Relaxed structures from a DFT study of these cases:
- (1-ethyl-1,4-cyclohexadiene)(ethylbenzene)ruthenium adsorbed on a full inhibitor layer of (dimethylamino)trimethylsilane (bound by SiMe3(NMe2) + H* → SiC3H9* + C2H7N; 2.8 per nm²), less one molecule per cell, on amorphous SiO2 with 4.1 OH per nm²
- the reaction O-H* + Ru(PhEt)(Et-chd) → O-Ru(PhEt)(Et-chd·H)* (Ru(PhEt)(Et-chd) = (1-ethyl-1,4-cyclohexadiene)(ethylbenzene)ruthenium) at a full inhibitor layer of (dimethylamino)trimethylsilane (bound by SiMe3(NMe2) + H* → SiC3H9* + C2H7N; 2.8 per nm²), less one molecule per cell, on amorphous SiO2 with 4.1 OH per nm²
- the reaction Ru(PhEt)(Et-chd) → Ru(PhEt)* + Et-chd (Ru(PhEt)(Et-chd) = (1-ethyl-1,4-cyclohexadiene)(ethylbenzene)ruthenium) at a full inhibitor layer of (dimethylamino)trimethylsilane (bound by SiMe3(NMe2) + H* → SiC3H9* + C2H7N; 2.8 per nm²) on amorphous SiO2 with 4.1 OH per nm²
- the reaction Ru(PhEt)(Et-chd) → Ru(PhEt)* + Et-chd (Ru(PhEt)(Et-chd) = (1-ethyl-1,4-cyclohexadiene)(ethylbenzene)ruthenium) at a full inhibitor layer of (dimethylamino)trimethylsilane (bound by SiMe3(NMe2) + H* → SiC3H9* + C2H7N; 2.8 per nm²), less one molecule per cell, on amorphous SiO2 with 4.1 OH per nm²
- the reaction O-H* + Ru(PhEt)(Et-chd) → O-Ru(PhEt)(Et-chd·H)* (Ru(PhEt)(Et-chd) = (1-ethyl-1,4-cyclohexadiene)(ethylbenzene)ruthenium) at a full inhibitor layer of (dimethylamino)trimethylsilane (bound by SiMe3(NMe2) + H* → SiC3H9* + C2H7N; 2.8 per nm²) on amorphous SiO2 with 4.1 OH per nm²
- (1-ethyl-1,4-cyclohexadiene)(ethylbenzene)ruthenium adsorbed on a full inhibitor layer of (dimethylamino)trimethylsilane (bound by SiMe3(NMe2) + H* → SiC3H9* + C2H7N; 2.8 per nm²) on amorphous SiO2 with 4.1 OH per nm²

They can include metastable forms and reference structures, such as a clean host or a free molecule. Learned potentials proposed many of the starting structures, and made any amorphous part.

A slab (C20H54O60RuSi33), relaxed in r2SCAN+rVV10 with the first 34 atoms held:
168
Lattice="12.0481 0 0 -0.1842 12.0409 0 0 0 32.5" pbc="T T F"
H 6.495 8.504 6
H 1.397 2.37 6.221
H 5.891 4.253 6.189
H 11.44 11.547 6.236
O 0.269 11.591 6.618
O 0.771 2.226 6.933
O 8.161 3.645 7.092
H 10.633 4.226 7.212
Si 6.606 3.958 7.436
Si 6.571 8.685 7.449
Si 0.771 0.764 7.654
O 7.192 10.182 7.744
H 2.94 4.14 7.884
Si 9.444 3.98 8.027
O 5.941 2.668 8.148
O 7.549 7.546 8.092
O 5.076 8.57 8.086
O 2.237 0.405 8.21
O 6.488 5.182 8.481
O 9.145 0.083 8.704
O 11.695 0.874 8.784
O 9.067 5.368 8.81
O 3.884 10.753 8.875
O 9.703 2.679 8.951
Si 7.654 6.183 8.968
Si 7.948 10.878 9.001
Si 3.326 0.06 9.347
Si 10.2 1.178 9.301
Si 4.285 9.267 9.312
O 8.806 9.659 9.647
O 2.968 8.441 9.835
O 6.863 11.426 10.101
O 5.329 9.28 10.562
O 2.308 11.819 10.685
Si 3.025 4.319 9.326
O 3.054 5.913 9.466
O 4.469 1.162 9.662
Si 5.358 2.513 9.654
O 4.38 3.742 9.991
O 1.798 3.656 10.147
O 7.334 6.454 10.534
Si 2.833 7.027 10.585
O 6.561 2.625 10.734
O 10.359 1.125 10.908
Si 9.234 9.481 11.197
O 1.369 6.76 11.253
O 10.704 10.085 11.391
O 11.753 3.318 11.549
O 4.103 7.055 11.616
O 9.048 3.19 11.749
Si 1.321 3.371 11.669
O 9.044 7.969 11.725
Si 7.135 11.459 11.721
Si 7.614 2.441 11.943
Si 10.474 2.404 11.914
Si 4.971 8.412 11.919
O 7.931 0.862 12.041
Si 7.696 7.09 11.972
Si 2.031 0.358 12.118
O 8.223 10.351 12.088
O 2.019 1.989 12.189
O 0.329 11.941 12.339
O 6.409 7.96 12.528
O 1.73 4.621 12.657
Si 11.391 10.73 12.705
Si 1.15 6.151 12.757
O 3.989 9.299 12.849
O 5.976 11.171 12.823
O 8.003 5.998 13.114
O 0.232 9.492 13.231
O 2.801 11.712 13.241
O 10.745 1.921 13.422
O 7.04 2.823 13.4
O 11.752 6.05 13.501
O 1.887 7.325 13.622
O 10.285 11.361 13.719
Si 3.381 10.353 13.921
H 4.681 3.698 13.979
Si 1.106 8.616 14.26
Si 10.231 0.778 14.442
Si 6.003 11.248 14.473
H 4.291 2.094 14.626
Si 8.419 5.981 14.69
O 8.703 1.185 14.79
Si 7.27 1.947 14.762
O 2.241 9.618 14.812
O 6.19 0.759 14.861
C 4.33 3.159 14.862
H 3.096 5.576 14.901
O 9.719 6.937 14.876
H 4.202 7.793 14.881
H 3.305 3.479 15.046
Si 11.301 6.613 14.987
O 4.558 10.7 14.956
H 6.678 7.308 15.121
O 7.154 10.416 15.228
H 1.65 1.856 15.294
O 8.834 4.559 15.275
O 0.041 8.013 15.301
O 7.137 6.579 15.559
H 8.131 4.02 15.712
O 11.038 0.734 15.807
C 3.37 6.059 15.824
C 4.001 7.311 15.828
H 10.271 10.366 15.87
O 6.976 2.941 15.997
H 0.792 3.224 16.011
C 1.271 2.268 16.235
O 11.687 5.643 16.213
H 9.652 8.78 16.303
Si 5.395 3.56 16.377
H 1.399 11.106 16.488
C 9.646 9.834 16.579
Si 7.892 10.401 16.742
H 2.14 2.439 16.873
Ru 5.303 5.818 16.876
Si 0.115 1.019 16.972
C 4.185 8.048 17.046
H 4.473 9.089 16.974
H 2.816 4.398 17.117
C 3.256 5.384 17.067
H 8.551 0.789 17.226
H 4.682 1.393 17.387
C 0.898 11.522 17.364
H 6.982 8.171 17.473
C 7.901 0.003 17.605
H 6.872 0.367 17.569
H 10.104 9.92 17.569
H 1.466 7.687 17.746
C 4.883 2.399 17.771
H 9.351 6.884 17.795
H 0.281 10.737 17.802
Si 11.673 6.007 17.856
H -0.108 8.47 17.86
C 7.117 9.167 17.896
H 7.393 4.439 18.113
H 1.677 11.774 18.092
H 0.664 3.764 18.219
H 9.385 5.178 18.214
C 0.481 7.622 18.209
H 10.592 2.409 18.315
H 3.988 2.746 18.294
C 3.735 6.018 18.253
C 4.037 7.428 18.272
H 6.166 9.506 18.3
C 6.632 5.176 18.384
C 9.896 6.128 18.365
C 11.222 1.535 18.492
H 5.683 2.331 18.511
H 7.157 6.092 18.686
H 7.808 9.069 18.74
H 7.961 11.888 18.661
H 10.57 0.711 18.792
C 0.468 4.648 18.819
H 4.252 10.211 18.91
H 1.415 4.996 19.23
H 3.686 5.479 19.194
H 11.884 1.757 19.331
H 6.11 4.79 19.264
H 0.61 7.716 19.293
H 2.654 9.61 19.335
H 9.807 6.386 19.425
C 4.215 8.131 19.59
C 3.71 9.571 19.609
H 11.881 4.342 19.654
H 5.274 8.097 19.874
H 3.686 7.554 20.354
H 3.827 10.004 20.604

A slab (C25H58O60RuSi32), relaxed in r2SCAN+rVV10 with the first 34 atoms held:
176
Lattice="12.0481 0 0 -0.1842 12.0409 0 0 0 30" pbc="T T F"
H 6.495 8.504 6
H 1.397 2.37 6.221
H 5.891 4.253 6.189
H 11.44 11.547 6.236
O 0.269 11.591 6.618
O 0.771 2.226 6.933
O 8.161 3.645 7.092
H 10.633 4.226 7.212
Si 6.606 3.958 7.436
Si 6.571 8.685 7.449
Si 0.771 0.764 7.654
O 7.192 10.182 7.744
H 2.94 4.14 7.884
Si 9.444 3.98 8.027
O 5.941 2.668 8.148
O 7.549 7.546 8.092
O 5.076 8.57 8.086
O 2.237 0.405 8.21
O 6.488 5.182 8.481
O 9.145 0.083 8.704
O 11.695 0.874 8.784
O 9.067 5.368 8.81
O 3.884 10.753 8.875
O 9.703 2.679 8.951
Si 7.654 6.183 8.968
Si 7.948 10.878 9.001
Si 3.326 0.06 9.346
Si 10.2 1.178 9.301
Si 4.285 9.267 9.312
O 8.806 9.659 9.647
O 2.968 8.441 9.835
O 6.863 11.426 10.101
O 5.329 9.28 10.562
O 2.308 11.819 10.685
Si 3.014 4.304 9.327
O 3.039 5.899 9.454
O 4.471 1.161 9.661
Si 5.356 2.515 9.656
O 4.374 3.741 9.99
O 1.797 3.617 10.149
O 7.288 6.454 10.515
Si 2.86 7.02 10.572
O 6.54 2.636 10.761
O 10.339 1.1 10.907
Si 9.215 9.478 11.21
O 1.415 6.778 11.266
O 10.694 10.019 11.497
O 11.738 3.28 11.551
O 4.14 7.038 11.584
O 9.04 3.186 11.74
Si 1.306 3.329 11.669
O 9.009 7.96 11.702
Si 7.115 11.471 11.721
Si 10.452 2.378 11.911
Si 7.67 7.08 11.941
Si 4.971 8.407 11.919
Si 7.602 2.459 11.965
Si 2.001 0.297 12.131
O 7.9 0.876 12.071
O 8.205 10.365 12.091
O 1.97 1.932 12.201
O 0.321 11.828 12.382
O 6.412 7.969 12.528
O 1.715 4.584 12.644
Si 1.182 6.131 12.743
Si 11.382 10.637 12.826
O 5.922 11.205 12.789
O 3.987 9.258 12.875
O 7.975 5.951 13.047
O 11.721 6.131 13.332
O 2.761 11.638 13.254
O 10.691 1.885 13.42
O 7.079 2.868 13.443
O 0.173 9.385 13.412
O 1.942 7.221 13.696
O 10.303 11.321 13.843
Si 3.354 10.292 13.951
Si 1.126 8.481 14.369
Si 5.935 11.312 14.435
Si 10.219 0.766 14.488
H 4.357 3.401 14.519
H 5.291 4.896 14.616
Si 8.328 6.18 14.622
O 9.696 7.047 14.709
O 6.094 0.84 14.808
O 8.674 1.146 14.832
Si 7.266 1.943 14.78
H 6.649 7.622 14.8
H 1.877 1.873 14.944
Si 11.225 6.543 14.853
O 2.254 9.524 14.868
O 4.524 10.723 14.961
H 0.775 3.249 15.154
C 4.657 4.213 15.188
O 7.129 10.524 15.156
O 7.091 6.952 15.334
O 8.683 4.82 15.412
O 0.112 7.762 15.408
H 3.753 4.759 15.461
C 1.348 2.483 15.681
H 8.012 4.175 15.723
O 11.046 0.871 15.845
H 10.505 4.803 15.919
O 11.343 5.293 15.869
O 7.026 2.908 16.061
H 2.104 2.999 16.276
H 9.424 8.732 16.257
H 10.053 10.378 16.341
Si 5.574 3.552 16.67
H 1.31 11.347 16.676
Si 0.245 1.453 16.764
C 9.339 9.681 16.784
Si 7.609 10.342 16.76
H 4.348 1.392 16.875
H 4.132 7.053 16.866
H 6.35 8.221 17.164
H 8.508 0.632 17.343
H 6.637 5.67 17.408
C 3.167 7.092 17.358
C 4.626 2.21 17.544
H 2.893 4.947 17.468
H 3.114 9.258 17.48
C 0.949 12.017 17.461
H 6.767 0.419 17.571
C 6.417 9.206 17.624
C 2.464 5.919 17.677
C 2.584 8.343 17.71
H 5.415 9.642 17.666
C 7.554 11.972 17.665
H 11.082 3.366 17.793
H 9.637 9.521 17.825
C 6.091 4.853 17.883
H 3.707 2.626 17.967
H 1.992 0.273 18.069
H 0.269 11.449 18.101
C 11.546 2.445 18.15
C 1.293 8.411 18.287
H 5.201 1.799 18.377
H 5.218 5.287 18.38
C 1.231 5.991 18.364
H 10.542 7.293 18.424
H 0.873 9.383 18.511
C 0.6 7.241 18.648
H 10.786 1.86 18.674
H 6.728 4.414 18.655
H 0.729 5.075 18.653
H 6.751 9.064 18.656
H 7.709 11.77 18.73
H 0.262 2.721 18.883
C 11.27 7.261 19.246
H 3.376 10.489 19.21
Ru 2.664 7.144 19.571
H 11.084 9.382 19.724
H 11.105 6.308 19.757
H 5.067 8.517 20.093
C 11.006 8.408 20.213
C 3.617 10.8 20.227
H 4.702 10.748 20.343
H 3.323 11.845 20.338
H 5.64 6.153 20.545
H 10.003 8.334 20.635
H 3.593 4.722 20.663
C 4.38 7.895 20.656
C 3.557 5.768 20.955
H 11.73 8.389 21.03
C 4.838 6.545 21.172
C 3.213 8.456 21.23
H 1.82 10.067 21.162
C 2.904 9.931 21.253
C 2.383 6.317 21.532
H 1.502 5.7 21.684
H 5.203 6.549 22.214
C 2.544 7.609 22.297
H 3.156 10.296 22.261
H 1.569 8.032 22.55
H 3.119 7.531 23.237

A slab (C25H58O60RuSi32), relaxed in r2SCAN+rVV10 with the first 34 atoms held:
176
Lattice="12.0481 0 0 -0.1842 12.0409 0 0 0 30" pbc="T T F"
H 6.495 8.504 6
H 1.397 2.37 6.221
H 5.891 4.253 6.189
H 11.44 11.547 6.236
O 0.269 11.591 6.618
O 0.771 2.226 6.933
O 8.161 3.645 7.092
H 10.633 4.226 7.212
Si 6.606 3.958 7.436
Si 6.571 8.685 7.449
Si 0.771 0.764 7.654
O 7.192 10.182 7.744
H 2.94 4.14 7.884
Si 9.444 3.98 8.027
O 5.941 2.668 8.148
O 7.549 7.546 8.092
O 5.076 8.57 8.086
O 2.237 0.405 8.21
O 6.488 5.182 8.481
O 9.145 0.083 8.704
O 11.695 0.874 8.784
O 9.067 5.368 8.81
O 3.884 10.753 8.875
O 9.703 2.679 8.951
Si 7.654 6.183 8.968
Si 7.948 10.878 9.001
Si 3.326 0.06 9.346
Si 10.2 1.178 9.301
Si 4.285 9.267 9.312
O 8.806 9.659 9.647
O 2.968 8.441 9.835
O 6.863 11.426 10.101
O 5.329 9.28 10.562
O 2.308 11.819 10.685
Si 3.014 4.302 9.327
O 3.042 5.898 9.451
O 4.471 1.161 9.661
Si 5.356 2.515 9.657
O 4.374 3.74 9.99
O 1.797 3.617 10.15
O 7.287 6.455 10.513
Si 2.861 7.019 10.568
O 6.539 2.635 10.764
O 10.336 1.099 10.907
Si 9.21 9.48 11.212
O 1.413 6.775 11.256
O 11.735 3.276 11.548
O 10.69 10.017 11.499
O 4.138 7.037 11.584
O 9.037 3.187 11.742
Si 1.302 3.326 11.668
O 9.009 7.961 11.703
Si 7.111 11.476 11.72
Si 10.448 2.377 11.912
Si 7.673 7.077 11.94
Si 4.973 8.404 11.92
Si 7.599 2.461 11.97
Si 1.995 0.294 12.13
O 7.901 0.878 12.073
O 8.197 10.364 12.092
O 1.969 1.93 12.202
O 0.31 11.834 12.37
O 6.411 7.957 12.531
O 1.706 4.584 12.643
Si 1.176 6.131 12.731
Si 11.378 10.643 12.823
O 5.909 11.222 12.78
O 3.993 9.255 12.88
O 7.995 5.941 13.032
O 11.713 6.144 13.317
O 2.74 11.621 13.257
O 10.688 1.885 13.421
O 7.074 2.871 13.448
O 0.181 9.398 13.413
O 1.935 7.22 13.686
O 10.298 11.321 13.841
Si 3.353 10.285 13.956
Si 1.128 8.483 14.36
Si 5.926 11.325 14.427
Si 10.215 0.766 14.489
Si 8.348 6.136 14.611
H 4.297 3.504 14.719
O 9.697 7.036 14.724
O 6.088 0.85 14.813
O 8.671 1.147 14.837
Si 7.263 1.949 14.787
H 5.19 5.027 14.845
Si 11.231 6.543 14.844
H 6.594 7.49 14.822
H 1.838 1.923 14.898
O 2.266 9.503 14.879
O 4.518 10.739 14.96
O 7.125 10.531 15.131
H 0.819 3.313 15.317
O 7.094 6.852 15.343
C 4.628 4.282 15.413
O 8.742 4.764 15.363
O 0.117 7.764 15.406
C 1.376 2.468 15.726
H 8.066 4.14 15.709
O 11.051 0.868 15.84
H 3.735 4.773 15.808
H 10.558 4.766 15.874
O 11.378 5.289 15.853
O 7.048 2.911 16.072
H 9.496 8.875 16.154
H 2.186 2.876 16.335
H 10.04 10.531 16.445
H 2.515 6.788 16.503
H 1.475 11.36 16.46
Si 7.582 10.329 16.737
Si 0.29 1.367 16.752
Si 5.652 3.569 16.791
C 9.343 9.759 16.774
H 4.413 1.42 17.024
H 4.157 7.073 17.11
H 6.602 8.087 17.176
C 1.026 11.89 17.305
H 8.337 0.647 17.36
C 3.095 6.99 17.407
H 5.397 9.362 17.404
H 6.798 5.651 17.49
C 6.448 9.1 17.544
H 6.613 0.318 17.591
H 2.02 8.976 17.581
C 4.718 2.232 17.688
C 7.43 11.934 17.674
H 10.977 7.648 17.805
H 9.595 9.5 17.807
H 0.363 11.188 17.818
H 10.947 3.068 17.874
H 2.019 0.109 17.993
C 6.291 4.826 17.991
H 3.814 2.67 18.124
C 2.537 8.196 18.134
C 11.625 2.279 18.21
H 2.509 4.934 18.156
H 11.277 5.243 18.367
H 5.301 1.811 18.51
C 2.804 5.937 18.457
H 5.46 5.244 18.564
H 6.64 9.095 18.621
H 4.049 10.93 18.643
H 6.989 4.364 18.695
H 7.603 11.725 18.735
H 0.362 2.747 18.81
C 11.289 7.351 18.797
H 11.056 1.608 18.858
C 11.453 5.999 19.121
C 3.007 8.457 19.447
Ru 1.348 7.073 19.537
H 5.028 7.537 19.485
H 11.55 9.387 19.52
C 4.005 10.763 19.722
C 3.291 6.187 19.769
C 11.619 8.335 19.773
H 1.91 10.259 19.752
C 4.044 7.483 19.983
H 4.967 10.351 20.033
C 2.856 9.815 20.077
H 3.881 11.733 20.211
C -0.087 5.63 20.395
H 3.404 5.371 20.475
H 0.097 4.583 20.6
H 4.203 7.66 21.05
C -0.051 7.955 21.089
H 2.798 9.705 21.165
C 0.14 6.601 21.42
H 0.155 8.72 21.83
H 2.218 4.961 22.338
H 0.738 4.052 22.656
C 0.523 6.214 22.824
C 1.321 4.924 22.956
H 1.089 7.042 23.26
H 11.652 6.13 23.417
H 1.625 4.77 23.992

A slab (C25H58O60RuSi32), relaxed in r2SCAN+rVV10 with the first 34 atoms held:
176
Lattice="12.0481 0 0 -0.1842 12.0409 0 0 0 30" pbc="T T F"
H 6.495 8.504 6
H 1.397 2.37 6.221
H 5.891 4.253 6.189
H 11.44 11.547 6.236
O 0.269 11.591 6.618
O 0.771 2.226 6.933
O 8.161 3.645 7.092
H 10.633 4.226 7.212
Si 6.606 3.958 7.436
Si 6.571 8.685 7.449
Si 0.771 0.764 7.654
O 7.192 10.182 7.744
H 2.94 4.14 7.884
Si 9.444 3.98 8.027
O 5.941 2.668 8.148
O 7.549 7.546 8.092
O 5.076 8.57 8.086
O 2.237 0.405 8.21
O 6.488 5.182 8.481
O 9.145 0.083 8.704
O 11.695 0.874 8.784
O 9.067 5.368 8.81
O 3.884 10.753 8.875
O 9.703 2.679 8.951
Si 7.654 6.183 8.968
Si 7.948 10.878 9.001
Si 3.326 0.06 9.346
Si 10.2 1.178 9.301
Si 4.285 9.267 9.312
O 8.806 9.659 9.647
O 2.968 8.441 9.835
O 6.863 11.426 10.101
O 5.329 9.28 10.562
O 2.308 11.819 10.685
Si 3.014 4.302 9.327
O 3.04 5.898 9.452
O 4.471 1.161 9.661
Si 5.357 2.515 9.657
O 4.375 3.741 9.99
O 1.798 3.616 10.151
O 7.288 6.456 10.513
Si 2.861 7.019 10.569
O 6.539 2.635 10.764
O 10.337 1.099 10.907
Si 9.213 9.48 11.211
O 1.415 6.776 11.26
O 10.694 10.016 11.493
O 11.737 3.276 11.552
O 4.14 7.036 11.583
O 9.038 3.186 11.744
Si 1.304 3.325 11.67
O 9.011 7.962 11.703
Si 7.113 11.475 11.72
Si 10.449 2.375 11.913
Si 7.675 7.078 11.94
Si 4.974 8.404 11.92
Si 7.6 2.46 11.97
Si 1.998 0.294 12.131
O 7.902 0.878 12.073
O 8.201 10.365 12.091
O 1.971 1.93 12.203
O 0.314 11.833 12.374
O 6.412 7.957 12.531
O 1.709 4.583 12.644
Si 1.18 6.131 12.735
Si 11.381 10.64 12.82
O 5.913 11.219 12.781
O 3.992 9.253 12.879
O 7.998 5.941 13.031
O 11.716 6.142 13.322
O 2.748 11.623 13.255
O 10.688 1.881 13.421
O 7.075 2.868 13.449
O 0.183 9.393 13.407
O 1.938 7.219 13.691
O 10.295 11.314 13.834
Si 3.356 10.285 13.957
Si 1.13 8.485 14.361
Si 5.93 11.322 14.428
Si 10.214 0.758 14.485
Si 8.353 6.13 14.609
H 4.284 3.504 14.73
O 9.7 7.033 14.726
O 6.089 0.847 14.814
O 8.672 1.141 14.836
Si 7.265 1.945 14.787
H 5.209 5.01 14.828
Si 11.235 6.544 14.848
H 6.592 7.474 14.829
O 2.265 9.508 14.879
H 1.861 1.903 14.95
O 4.523 10.732 14.959
O 7.13 10.529 15.131
H 0.8 3.29 15.266
O 7.097 6.837 15.346
C 4.637 4.284 15.41
O 8.751 4.756 15.355
O 0.118 7.768 15.407
C 1.358 2.476 15.734
H 8.076 4.135 15.705
O 11.055 0.848 15.834
H 3.758 4.798 15.807
H 10.567 4.766 15.88
O 11.384 5.293 15.861
O 7.054 2.906 16.074
H 9.515 8.91 16.109
H 2.136 2.93 16.353
H 2.524 6.81 16.516
H 10.048 10.552 16.49
H 1.453 11.39 16.585
Si 7.587 10.324 16.737
Si 0.255 1.399 16.768
Si 5.657 3.566 16.789
C 9.35 9.761 16.77
H 4.41 1.422 17.014
H 4.165 7.092 17.126
H 6.614 8.077 17.172
H 8.319 0.648 17.36
C 3.102 7.017 17.42
H 5.405 9.347 17.403
C 0.989 11.952 17.4
H 6.831 5.63 17.501
C 6.458 9.088 17.542
H 6.602 0.296 17.61
H 2.043 9.012 17.572
C 4.715 2.232 17.68
C 7.425 11.925 17.68
H 10.812 3.078 17.795
H 10.963 7.588 17.788
H 9.59 9.449 17.791
H 0.32 11.27 17.931
C 6.294 4.82 17.995
H 1.97 0.203 18.09
H 3.81 2.674 18.11
C 2.545 8.231 18.135
C 11.53 2.346 18.173
H 2.495 4.971 18.182
H 11.326 5.205 18.405
H 5.29 1.809 18.506
H 5.458 5.261 18.545
C 2.801 5.972 18.476
H 6.651 9.082 18.618
H 4.073 10.952 18.606
H 6.964 4.35 18.72
H 7.613 11.716 18.738
H 0.235 2.884 18.753
C 11.284 7.324 18.785
H 10.992 1.678 18.851
C 11.476 5.982 19.141
C 3.011 8.499 19.45
Ru 1.343 7.126 19.537
H 5.024 7.561 19.504
H 11.458 9.386 19.457
C 11.568 8.344 19.74
H 1.936 10.315 19.735
C 4.034 10.799 19.687
C 3.277 6.228 19.79
C 4.038 7.521 19.998
H 4.995 10.383 19.998
C 2.88 9.865 20.061
H 3.921 11.776 20.164
C -0.05 5.667 20.421
H 3.361 5.423 20.513
H 0.174 4.637 20.671
H 4.193 7.705 21.064
C -0.101 8.033 21.077
H 2.827 9.773 21.151
C 0.142 6.686 21.4
H 0.398 10.029 21.623
H 9.986 9.714 22.04
C 0.026 9.12 22.103
H 0.483 6.424 22.396
C 10.731 9.407 22.777
H 0.766 8.828 22.852
H 10.351 8.517 23.281
H 10.826 10.204 23.516

A slab (C9H36O60Si32), relaxed in r2SCAN+rVV10 with the first 34 atoms held:
137
Lattice="12.0481 0 0 -0.1842 12.0409 0 0 0 27.5" pbc="T T F"
H 6.495 8.504 6
H 1.397 2.37 6.221
H 5.891 4.253 6.189
H 11.44 11.547 6.235
O 0.269 11.591 6.618
O 0.771 2.226 6.933
O 8.161 3.645 7.092
H 10.633 4.226 7.212
Si 6.606 3.958 7.436
Si 6.571 8.685 7.449
Si 0.771 0.764 7.654
O 7.192 10.182 7.743
H 2.94 4.14 7.884
Si 9.444 3.98 8.027
O 5.941 2.668 8.148
O 7.549 7.546 8.092
O 5.076 8.57 8.086
O 2.237 0.405 8.21
O 6.488 5.182 8.481
O 9.145 0.083 8.704
O 11.695 0.874 8.784
O 9.067 5.368 8.81
O 3.884 10.753 8.875
O 9.703 2.679 8.951
Si 7.654 6.183 8.968
Si 7.948 10.878 9
Si 3.326 0.06 9.347
Si 10.2 1.178 9.301
Si 4.285 9.267 9.312
O 8.806 9.659 9.647
O 2.968 8.441 9.835
O 6.863 11.426 10.101
O 5.329 9.28 10.562
O 2.308 11.819 10.685
Si 3.013 4.302 9.327
O 3.04 5.898 9.453
O 4.471 1.161 9.661
Si 5.356 2.515 9.656
O 4.374 3.74 9.99
O 1.796 3.615 10.149
O 7.289 6.453 10.515
Si 2.86 7.02 10.57
O 6.542 2.637 10.76
O 10.338 1.1 10.907
Si 9.212 9.479 11.211
O 1.413 6.776 11.261
O 10.693 10.014 11.499
O 11.739 3.276 11.557
O 4.138 7.038 11.584
O 9.042 3.186 11.743
Si 1.307 3.326 11.669
O 9.009 7.961 11.703
Si 7.114 11.475 11.719
Si 10.452 2.374 11.916
Si 7.672 7.078 11.942
Si 4.972 8.405 11.919
Si 7.602 2.462 11.965
Si 1.995 0.294 12.13
O 7.901 0.879 12.072
O 8.201 10.365 12.091
O 1.971 1.929 12.201
O 0.311 11.832 12.374
O 6.411 7.961 12.53
O 1.719 4.584 12.641
Si 1.186 6.13 12.738
Si 11.379 10.639 12.825
O 5.915 11.217 12.781
O 3.993 9.257 12.879
O 7.988 5.95 13.045
O 11.729 6.133 13.338
O 2.744 11.624 13.255
O 10.688 1.878 13.424
O 7.074 2.876 13.441
O 0.182 9.394 13.416
O 1.947 7.225 13.686
O 10.294 11.315 13.841
Si 3.354 10.288 13.955
Si 1.134 8.484 14.363
Si 5.929 11.326 14.427
Si 10.21 0.759 14.491
Si 8.353 6.161 14.62
H 4.257 3.532 14.66
O 9.715 7.038 14.715
O 6.086 0.853 14.805
O 8.667 1.15 14.833
Si 7.262 1.952 14.779
H 5.218 5.012 14.771
H 6.635 7.555 14.814
H 1.884 1.845 14.945
Si 11.245 6.542 14.862
O 2.27 9.507 14.882
O 4.52 10.74 14.957
O 7.123 10.535 15.144
H 0.77 3.209 15.16
C 4.622 4.3 15.346
O 7.116 6.915 15.349
O 8.724 4.793 15.389
O 0.135 7.762 15.416
C 1.349 2.446 15.685
H 8.047 4.162 15.713
H 3.75 4.836 15.731
O 11.035 0.849 15.85
H 10.567 4.785 15.934
O 11.388 5.299 15.882
O 7.03 2.918 16.059
H 9.349 8.717 16.212
H 2.097 2.966 16.286
H 9.99 10.342 16.45
H 1.391 11.349 16.578
Si 5.613 3.564 16.737
Si 0.256 1.397 16.762
C 9.256 9.619 16.813
Si 7.544 10.32 16.76
H 4.391 1.406 16.923
H 6.246 8.222 17.123
H 8.508 0.579 17.358
C 0.98 11.945 17.396
H 6.756 0.432 17.55
H 6.742 5.644 17.472
H 5.273 9.66 17.47
C 4.667 2.216 17.602
C 6.27 9.221 17.557
C 7.521 11.95 17.668
H 11.017 3.241 17.805
H 9.52 9.368 17.845
H 1.998 0.197 18.039
H 3.745 2.635 18.015
C 6.2 4.831 17.957
H 0.32 11.298 17.979
C 11.578 2.376 18.167
H 5.233 1.796 18.435
H 5.349 5.272 18.482
H 6.493 9.115 18.622
H 6.853 4.375 18.705
H 7.649 11.748 18.736
H 10.9 1.759 18.762
H 0.311 2.752 18.832
